Relaxed structures from a DFT study of O on As's site at the As core of the 90° Shockley partial in GaAs (F-43m)

They can include metastable forms and reference structures, such as a clean host or a free molecule. Learned potentials proposed many of the starting structures, and made any amorphous part.

The defect in the dipole's cell (As287Ga288O, charge -3), relaxed in r2SCAN:
576
Lattice="19.6274 -19.6999 0.0151 21.968 19.6999 -0.0305 0 0 16.0337" pbc="T T T"
As 20.428 -16.831 0.019
Ga 22.715 -15.997 0.018
As 15.654 -13.569 0.013
As 22.62 -13.539 0.012
Ga 17.973 -12.733 0.014
As 10.976 -10.294 0.017
As 17.958 -10.267 0.011
As 24.876 -10.23 0.002
Ga 20.278 -9.442 0.008
As 20.319 -6.982 0.01
As 27.199 -6.98 -0.003
Ga 22.637 -6.151 0.005
Ga 29.499 -6.173 0.009
Ga 8.602 -6.125 0.019
Ga 15.698 -6.15 0.004
As 36.216 -3.762 0.021
As 8.511 -3.664 0.021
As 15.829 -3.69 0
As 22.755 -3.696 0.008
As 29.569 -3.742 0.002
Ga 3.82 -2.869 0.019
Ga 18.189 -2.871 0.006
Ga 25.075 -2.859 0.002
As 32.326 -0.549 0.024
As 18.527 -0.425 0.007
Ga 35.76 0.269 -0.009
Ga 1.118 0.408 0.03
Ga 20.85 0.418 -0.004
As 28.122 2.833 -0.005
As 35.384 2.753 -0.01
As 21.136 2.868 0.003
As 14.358 3.01 -0.006
Ga 30.557 3.51 -0.001
Ga 23.472 3.699 0.005
Ga 37.686 3.66 -0.016
Ga 16.641 3.761 0.003
As 30.593 6.033 -0.005
As 16.71 6.196 0.002
As 23.583 6.157 0.001
Ga 32.925 6.896 -0.009
Ga 19.007 6.997 -0.002
Ga 25.917 6.969 0.005
As 19.026 9.442 -0.002
As 25.951 9.432 -0.001
Ga 28.281 10.246 0.006
Ga 14.421 10.266 -0.001
Ga 21.325 10.266 -0.006
As 14.383 12.707 0.01
As 21.287 12.717 -0.009
As 28.254 12.715 -0.006
Ga 16.675 13.511 -0.002
Ga 23.589 13.541 -0.011
As 23.486 15.995 -0.017
Ga 18.837 16.811 -0.011
Ga 31.859 -2.91 0.07
As 3.463 -0.417 0.085
Ga 7.917 0.402 0.061
Ga 13.888 0.627 0.277
Ga 11.645 0.618 1.309
Ga 12.179 -6.061 1.945
As 12.243 -3.574 1.856
As 10.968 2.942 1.898
Ga 8.704 7.032 1.946
As 16.956 -16.836 2.01
Ga 19.257 -16.001 2.018
As 19.159 -13.543 2.015
As 26.047 -13.496 1.991
Ga 14.455 -12.769 2.019
Ga 21.463 -12.719 2.013
As 14.463 -10.279 2.011
As 21.435 -10.262 2.01
As 28.31 -10.238 1.987
Ga 30.62 -9.468 1.995
Ga 9.821 -9.416 2.024
Ga 16.793 -9.443 2.018
Ga 23.737 -9.428 2.009
As 16.838 -6.972 2.023
As 23.769 -6.978 2.008
As 30.615 -7.046 1.996
As 9.833 -6.915 2.016
Ga 19.174 -6.155 2.017
Ga 26.076 -6.159 2.001
As 5.037 -3.675 2.031
As 19.302 -3.695 2.025
As 26.173 -3.712 1.998
Ga 21.642 -2.86 2.014
Ga 28.48 -2.896 1.994
Ga 35.121 -2.857 2.031
Ga 14.685 -2.81 1.984
As 28.779 -0.458 1.965
As 34.633 -0.487 2.015
As 21.934 -0.41 2.019
Ga 17.499 0.413 2.04
Ga 24.278 0.425 1.992
Ga 39.274 0.405 1.972
As 31.721 2.693 2.042
As 4.239 2.874 2.006
As 17.712 2.873 2.008
As 24.621 2.871 2.008
Ga 34.142 3.512 2
Ga 20.019 3.698 2.011
Ga 27.001 3.668 2.016
Ga 6.49 3.762 1.965
Ga 13.209 3.836 1.97
As 34.099 6.035 1.995
As 27.085 6.136 2.008
As 20.129 6.154 2.004
As 13.267 6.256 1.998
Ga 29.451 6.896 2.016
Ga 15.57 7.013 1.999
Ga 22.441 6.983 2.006
As 15.574 9.449 1.999
As 22.477 9.442 2.001
As 29.47 9.399 2.003
Ga 17.871 10.254 2.001
Ga 24.793 10.267 2.002
As 17.833 12.694 1.997
As 24.769 12.729 1.997
Ga 20.117 13.531 1.992
Ga 27.088 13.56 2.003
As 20.017 15.977 1.984
Ga 22.291 16.815 1.984
As 21.975 19.27 1.988
Ga 32.889 -6.198 2.058
As 32.871 -3.777 2.115
Ga 7.354 -2.793 2.068
As 15.209 -0.397 2.066
Ga 31.201 0.218 2.096
Ga 4.66 0.424 2.071
As 7.045 -0.336 2.208
As 11.754 -0.359 3.637
Ga 11.194 -2.752 3.916
Ga 27.689 0.372 3.947
Ga 35.89 0.367 3.873
Ga 9.856 3.816 3.928
As 9.846 6.248 3.943
As 20.43 -16.827 4.023
Ga 22.721 -15.996 4.026
As 15.68 -13.548 4.019
As 22.616 -13.543 4.018
Ga 17.994 -12.722 4.02
Ga 24.906 -12.714 4.01
As 10.983 -10.282 4.025
As 17.972 -10.261 4.017
As 24.867 -10.267 4.01
Ga 27.163 -9.458 3.997
Ga 13.302 -9.403 4.007
Ga 20.289 -9.439 4.016
As 20.33 -6.981 4.016
As 27.166 -7.028 4.004
As 13.324 -6.908 3.986
Ga 29.475 -6.293 3.999
Ga 15.679 -6.114 4.025
Ga 22.645 -6.148 4.012
Ga 8.679 -6.015 4.027
As 29.478 -3.887 3.986
As 36.256 -3.756 4.007
As 22.768 -3.695 4.012
As 15.777 -3.645 4.037
As 8.706 -3.502 4.034
Ga 3.795 -2.878 4.021
Ga 18.16 -2.85 4.027
Ga 25.09 -2.869 4.003
As 3.458 -0.421 4.023
As 25.362 -0.421 4.004
As 38.234 -0.431 4.002
Ga 1.135 0.417 4.003
As 28.158 2.811 4.023
As 35.438 2.82 4.002
As 14.279 2.88 3.959
As 21.148 2.872 4.016
As 7.573 3.006 3.995
Ga 16.574 3.697 4.002
Ga 23.485 3.701 4.012
Ga 37.74 3.688 3.987
As 30.609 6.044 4.044
As 16.674 6.154 4.003
As 23.598 6.163 4.008
Ga 32.944 6.914 3.998
Ga 12.136 7.042 4.001
Ga 18.98 6.967 4.004
Ga 25.934 6.983 4.007
As 19.011 9.417 4
As 12.13 9.467 4.003
As 25.975 9.454 4.003
Ga 14.438 10.238 4.012
Ga 21.31 10.253 4.002
Ga 28.315 10.273 4.004
As 14.419 12.663 4.021
As 21.277 12.706 3.996
As 28.316 12.766 3.998
Ga 16.695 13.508 4.006
Ga 23.577 13.533 3.997
As 23.47 15.986 3.99
Ga 18.877 16.815 3.994
Ga 31.706 -3.002 4.134
As 18.509 -0.405 4.093
Ga 14.051 0.402 4.051
Ga 20.856 0.42 4.053
Ga 30.604 3.532 4.055
Ga 8.076 0.616 4.295
As 31.226 -0.609 4.571
Ga 10.313 0.609 5.332
As 28.945 -0.591 5.804
As 34.896 -0.465 5.925
As 10.939 2.936 5.91
As 16.966 -16.828 6.033
Ga 19.268 -15.999 6.034
As 19.163 -13.54 6.029
As 26.044 -13.495 6.029
Ga 14.504 -12.719 6.021
Ga 21.468 -12.719 6.026
As 21.435 -10.262 6.023
As 14.484 -10.245 6.01
As 28.312 -10.243 6.002
Ga 30.614 -9.451 6.025
Ga 9.822 -9.415 6.029
Ga 16.814 -9.429 6.02
Ga 23.737 -9.431 6.014
As 16.856 -6.967 6.015
As 23.766 -6.982 6.017
As 30.613 -7.026 6.027
As 9.831 -6.916 6.031
Ga 32.916 -6.26 6.049
Ga 19.19 -6.151 6.02
Ga 26.075 -6.178 6.012
Ga 12.176 -6.061 6.011
As 5.011 -3.702 6.017
As 19.321 -3.695 6.017
As 26.158 -3.735 6.015
As 12.229 -3.57 6.009
Ga 28.466 -2.98 5.979
Ga 21.662 -2.861 6.019
Ga 35.115 -2.926 5.996
Ga 7.314 -2.813 6.017
As 21.997 -0.415 6.037
Ga 24.332 0.427 6.029
Ga 39.342 0.422 5.989
As 4.23 2.88 6.021
As 17.686 2.871 6.013
As 24.63 2.877 6.018
Ga 13.228 3.732 5.973
Ga 20.006 3.69 6.01
Ga 27.002 3.679 6.001
Ga 34.258 3.658 6.022
Ga 6.494 3.764 6.024
As 20.12 6.149 6.008
As 27.085 6.145 6.015
As 34.155 6.13 6.01
As 13.253 6.183 5.992
Ga 29.446 6.917 6.033
Ga 8.708 7.02 5.965
Ga 15.551 6.984 6.009
Ga 22.434 6.978 6.005
As 15.57 9.426 6.018
As 22.471 9.435 6.004
As 29.468 9.412 6.017
Ga 17.871 10.232 6.004
Ga 24.788 10.258 6.003
As 17.847 12.672 5.997
As 24.758 12.716 5.999
Ga 20.127 13.527 6.004
Ga 27.075 13.542 5.993
As 20.036 15.978 5.997
Ga 22.311 16.822 6.002
As 22.048 19.285 6.009
As 32.892 -3.839 6.078
Ga 14.638 -2.781 6.063
As 6.759 -0.4 6.099
Ga 4.478 0.415 6.063
Ga 17.313 0.424 6.083
As 31.929 2.782 6.102
As 14.921 -0.328 6.205
Ga 32.623 0.392 6.304
As 10.203 -0.384 7.64
Ga 10.818 -2.775 7.917
Ga 27.959 0.397 7.945
Ga 35.955 0.371 7.922
Ga 9.87 3.786 7.93
As 20.435 -16.825 8.044
Ga 22.721 -15.993 8.039
As 15.678 -13.542 8.034
As 22.625 -13.533 8.032
Ga 17.996 -12.717 8.036
Ga 24.906 -12.667 8.022
As 10.982 -10.276 8.039
As 17.97 -10.253 8.031
As 24.883 -10.223 8.021
Ga 13.312 -9.432 8.02
Ga 20.29 -9.432 8.029
Ga 27.188 -9.413 8.006
As 13.355 -6.953 7.995
As 20.33 -6.972 8.029
As 27.214 -6.969 8.017
Ga 29.521 -6.164 8.029
Ga 8.602 -6.123 8.035
Ga 15.702 -6.144 8.023
Ga 22.651 -6.144 8.025
As 36.257 -3.794 7.986
As 8.51 -3.662 8.038
As 15.832 -3.685 8.018
As 22.778 -3.686 8.026
As 29.584 -3.715 8.028
Ga 3.827 -2.869 8.04
Ga 18.192 -2.866 8.024
Ga 25.107 -2.853 8.017
As 18.531 -0.42 8.024
As 25.535 -0.417 7.981
As 38.264 -0.438 7.996
Ga 20.857 0.42 8.014
As 28.195 2.843 7.993
As 35.445 2.81 8.031
As 7.628 2.887 8.005
As 21.136 2.872 8.015
As 14.355 3.01 8.01
Ga 23.472 3.704 8.01
Ga 37.752 3.694 8.02
Ga 16.636 3.763 8.017
As 30.616 6.04 8.042
As 9.84 6.222 7.966
As 16.707 6.198 8.015
As 23.581 6.161 8.012
Ga 32.942 6.922 8.019
Ga 12.136 7.009 7.995
Ga 19.004 6.997 8.013
Ga 25.915 6.972 8.012
As 12.131 9.442 8.006
As 19.026 9.44 8.013
As 25.95 9.435 8.01
Ga 14.432 10.235 8.028
Ga 21.326 10.264 8.01
Ga 28.28 10.252 8.011
As 21.292 12.715 8.009
As 28.253 12.72 8.005
Ga 16.702 13.473 7.998
Ga 23.594 13.541 8.008
As 23.495 15.994 8.006
Ga 18.874 16.798 7.998
Ga 31.921 -3.019 8.145
As 3.484 -0.415 8.117
Ga 1.15 0.417 8.075
Ga 7.913 0.402 8.08
Ga 30.629 3.52 8.097
As 14.409 12.669 8.056
Ga 13.883 0.627 8.293
As 32.498 -0.646 8.613
Ga 11.642 0.617 9.326
As 34.736 -0.619 9.786
As 12.243 -3.571 9.873
As 10.966 2.94 9.916
As 16.976 -16.831 10.049
Ga 19.276 -15.994 10.049
As 19.165 -13.538 10.04
As 26.049 -13.491 10.011
Ga 14.458 -12.774 10.04
Ga 21.47 -12.713 10.035
As 14.462 -10.282 10.032
As 21.442 -10.256 10.031
As 28.311 -10.23 10.009
Ga 30.616 -9.459 10.024
Ga 9.821 -9.407 10.045
Ga 16.794 -9.444 10.037
Ga 23.745 -9.42 10.029
As 16.839 -6.971 10.041
As 23.781 -6.969 10.029
As 30.609 -7.028 10.034
As 9.833 -6.908 10.035
Ga 19.177 -6.153 10.034
Ga 12.18 -6.058 9.965
Ga 26.089 -6.149 10.022
As 19.309 -3.692 10.04
As 26.186 -3.7 10.024
Ga 35.146 -3.028 10.002
Ga 21.651 -2.855 10.027
Ga 28.495 -2.9 10.041
Ga 14.684 -2.81 10.001
As 21.973 -0.408 10.016
Ga 24.339 0.423 9.978
Ga 39.279 0.414 10.03
As 4.243 2.877 10.028
As 17.711 2.875 10.021
As 24.625 2.874 10.004
Ga 34.138 3.509 10.046
Ga 20.017 3.702 10.023
Ga 26.998 3.667 10.007
Ga 6.493 3.766 9.985
Ga 13.208 3.832 9.988
As 34.095 6.031 10.017
As 27.083 6.139 10.007
As 20.126 6.158 10.02
As 13.268 6.251 10.017
Ga 29.436 6.939 10.02
Ga 8.705 7.037 9.967
Ga 15.574 6.999 10.021
Ga 22.439 6.985 10.019
As 15.583 9.431 10.027
As 22.476 9.443 10.018
As 29.463 9.427 10.013
Ga 17.877 10.247 10.019
Ga 24.793 10.267 10.016
As 17.841 12.687 10.016
As 24.769 12.728 10.016
Ga 20.125 13.524 10.012
Ga 27.088 13.562 10.018
As 20.024 15.973 10.006
Ga 22.298 16.814 10.006
As 21.977 19.271 10.021
Ga 32.903 -6.268 10.109
As 5.038 -3.675 10.052
Ga 7.355 -2.793 10.088
As 28.844 -0.463 10.054
As 15.206 -0.397 10.08
Ga 4.668 0.427 10.103
Ga 17.495 0.415 10.052
As 32.887 -3.84 10.188
As 7.05 -0.336 10.231
As 31.714 2.647 10.18
Ga 31.193 0.16 10.495
As 11.755 -0.359 11.654
Ga 11.194 -2.751 11.934
Ga 9.857 3.815 11.946
As 20.441 -16.825 12.05
Ga 22.73 -15.989 12.048
As 15.657 -13.577 12.042
As 22.625 -13.533 12.038
Ga 17.978 -12.738 12.042
Ga 24.916 -12.695 12.03
As 10.98 -10.287 12.043
As 17.963 -10.273 12.036
As 24.887 -10.242 12.029
Ga 13.298 -9.409 12.027
Ga 20.283 -9.444 12.034
Ga 27.185 -9.413 12.019
As 20.328 -6.985 12.032
As 27.207 -6.968 12.027
As 13.323 -6.913 12.004
Ga 29.517 -6.178 12.038
Ga 15.677 -6.117 12.043
Ga 22.645 -6.146 12.03
Ga 8.679 -6.012 12.047
As 36.249 -3.771 12.045
As 22.771 -3.692 12.027
As 29.558 -3.732 12.046
Ga 3.793 -2.879 12.043
Ga 18.158 -2.851 12.039
Ga 25.093 -2.858 12.029
As 3.451 -0.422 12.048
As 25.375 -0.41 12.012
As 38.078 -0.45 11.962
Ga 1.126 0.415 12.038
Ga 20.86 0.419 12.046
Ga 27.702 0.414 12.027
As 35.401 2.777 12.024
As 14.282 2.878 11.976
As 21.148 2.871 12.023
As 28.117 2.854 12.03
As 7.576 3.005 12.013
Ga 16.578 3.693 12.02
Ga 23.484 3.699 12.017
Ga 37.722 3.656 12.017
As 16.679 6.149 12.026
As 30.578 6.11 12.041
As 9.847 6.247 11.961
As 23.596 6.162 12.018
Ga 32.933 6.908 12.026
Ga 12.136 7.038 12.018
Ga 18.982 6.969 12.024
Ga 25.931 6.98 12.016
As 19.012 9.421 12.024
As 12.131 9.463 12.021
As 25.973 9.452 12.016
Ga 14.443 10.214 12.039
Ga 21.312 10.252 12.022
Ga 28.308 10.287 12.02
As 21.276 12.706 12.021
As 28.314 12.775 12.015
Ga 16.697 13.496 12.025
Ga 23.577 13.531 12.017
As 23.467 15.984 12.014
Ga 18.862 16.81 12.004
As 15.776 -3.647 12.052
As 8.708 -3.5 12.053
Ga 31.784 -2.74 12.122
O 31.642 -0.785 12.119
As 18.511 -0.405 12.097
Ga 35.644 0.31 12.055
Ga 14.052 0.401 12.067
Ga 30.527 3.635 12.093
As 14.43 12.634 12.064
Ga 8.081 0.617 12.316
Ga 10.317 0.609 13.352
Ga 31.304 0.052 13.903
As 10.943 2.936 13.927
Ga 19.253 -16.011 14.049
As 19.154 -13.55 14.046
As 26.046 -13.492 14.046
Ga 14.445 -12.782 14.042
Ga 21.461 -12.722 14.042
As 14.458 -10.289 14.025
As 21.434 -10.263 14.039
As 28.312 -10.238 14.018
Ga 16.79 -9.456 14.037
Ga 9.82 -9.415 14.047
Ga 23.738 -9.423 14.03
Ga 30.611 -9.444 14.035
As 16.843 -6.987 14.031
As 23.772 -6.972 14.033
As 30.605 -7.018 14.042
As 9.831 -6.916 14.047
Ga 19.177 -6.163 14.034
Ga 32.883 -6.199 14.031
Ga 12.175 -6.063 14.028
Ga 26.079 -6.148 14.031
As 5.011 -3.705 14.036
As 19.31 -3.705 14.03
As 26.173 -3.702 14.036
As 12.231 -3.571 14.026
Ga 21.649 -2.868 14.031
Ga 28.474 -2.878 14.042
Ga 35.129 -2.886 14.042
Ga 7.314 -2.814 14.036
As 28.83 -0.456 13.982
As 34.572 -0.532 14.037
As 21.969 -0.42 14.038
Ga 24.29 0.429 14.026
Ga 39.215 0.387 13.995
As 31.703 2.616 13.995
As 4.236 2.879 14.039
As 17.691 2.869 14.031
As 24.607 2.877 14.031
Ga 34.102 3.489 14.029
Ga 13.232 3.73 13.99
Ga 20.012 3.687 14.026
Ga 26.969 3.69 14.033
Ga 6.497 3.766 14.041
As 34.09 6.019 14.022
As 20.123 6.147 14.026
As 13.257 6.18 14.007
As 27.073 6.154 14.03
Ga 29.427 6.948 14.05
Ga 8.708 7.024 13.98
Ga 15.555 6.979 14.031
Ga 22.439 6.973 14.024
As 15.574 9.42 14.045
As 22.473 9.431 14.023
As 29.458 9.432 14.032
Ga 17.868 10.244 14.028
Ga 24.79 10.252 14.021
As 17.834 12.687 14.033
As 24.759 12.712 14.018
Ga 20.116 13.534 14.023
Ga 27.075 13.539 14.014
As 20.012 15.985 14.02
Ga 22.289 16.823 14.017
As 21.968 19.28 14.006
As 16.947 -16.848 14.05
As 32.878 -3.773 14.059
Ga 14.64 -2.782 14.079
As 6.761 -0.401 14.116
Ga 4.481 0.414 14.081
Ga 17.319 0.422 14.095
As 14.925 -0.329 14.22
As 10.207 -0.385 15.658
Ga 10.819 -2.776 15.933
Ga 9.872 3.787 15.946
Ga 24.9 -12.672 16.037
Ga 13.303 -9.443 16.032
Ga 27.179 -9.419 16.021
As 13.351 -6.961 16.009
As 25.39 -0.415 16.021
As 38.152 -0.443 16.017
Ga 27.744 0.393 15.986
As 7.632 2.886 16.021
As 9.842 6.223 15.979
Ga 12.138 7.01 16.006
As 12.132 9.441 16.011
